Relaxed structures from a DFT study of the aqueous cleavage of the Si-N bond of SiH(OH)2-NHSiH3 (a cluster model of silicon nitride) by acid hydrolysis with H3O⁺; 3 further explicit waters

They can include metastable forms and fragments. Learned potentials proposed many of the starting structures.

The reactants' complex (16 H, 1 N, 6 O and 2 Si atoms, charge +1, singlet), relaxed in B3LYP-D4 in a continuum of water:
25
pbc="F F F"
O 2.079 -0.305 0.574
Si 1.568 -1.417 -0.48
O 1.401 -0.942 -2.017
N -0.115 -1.89 0.114
Si -0.346 -2.091 1.924
O -1.419 1.868 1.418
O -1.821 0.166 -0.723
O 0.16 1.422 -2.158
O 1.044 2.118 0.341
H 1.726 0.635 0.543
H 2.38 -2.632 -0.398
H 0.963 -0.064 -2.205
H -0.408 -2.754 -0.369
H -0.374 -0.73 2.482
H 0.808 -2.88 2.397
H -1.624 -2.806 2.093
H -1.98 2.656 1.358
H -0.805 -1.16 -0.227
H -1.729 1.274 0.694
H -2.662 -0.068 -1.146
H -1.293 0.65 -1.4
H 0.19 2.033 -2.909
H 0.54 1.897 -1.38
H 0.168 2.139 0.816
H 1.551 2.881 0.658

The products' complex (16 H, 1 N, 6 O and 2 Si atoms, charge +1, singlet), relaxed in B3LYP-D4 in a continuum of water:
25
pbc="F F F"
O -1.821 0.368 1.913
Si -2.716 0.2 0.519
O -2.408 -1.304 -0.026
N 0.949 0.028 1.132
Si 2.434 0.075 2.185
O 0.134 -1.965 -0.7
O 0.303 1.654 -1.104
O 0.715 -0.401 -2.889
O -2.342 1.393 -0.534
H -1.869 1.216 2.383
H -4.157 0.297 0.786
H -1.489 -1.58 -0.285
H 0.838 -0.858 0.588
H 2.42 1.391 2.851
H 2.296 -1.045 3.133
H 3.582 -0.088 1.273
H 0.35 -2.903 -0.812
H 0.057 0.132 1.658
H 0.367 -1.522 -1.551
H 0.916 0.778 0.404
H 0.643 2.513 -1.399
H 0.095 -0.448 -3.635
H 1.596 -0.492 -3.287
H -1.39 1.548 -0.772
H 0.498 1.015 -1.831

An intermediate (16 H, 1 N, 6 O and 2 Si atoms, charge +1, singlet), relaxed in B3LYP-D4 in a continuum of water:
25
pbc="F F F"
O -1.189 1.093 1.53
Si -0.091 -0.109 1.216
O 1.038 0.085 0.032
N 1.142 0.774 2.468
Si 2.009 2.253 1.875
O 0.503 -0.83 -2.515
O -1.99 0.367 -2.155
O -1.352 -0.976 0.067
O -0.292 -3.06 -1.108
H -2.067 1.015 1.13
H -0.084 -1.336 2.029
H 0.869 -0.241 -0.884
H 0.616 0.984 3.326
H 2.365 3.051 3.07
H 1.097 3.009 1
H 3.221 1.797 1.172
H 1.073 -0.604 -3.266
H 1.838 0.074 2.758
H -0.348 -0.36 -2.659
H -2.811 0.122 -2.612
H -2.023 1.334 -2.069
H -1.671 -0.455 -0.727
H -1.031 -1.859 -0.308
H -0.9 -3.659 -1.567
H 0.077 -2.47 -1.803
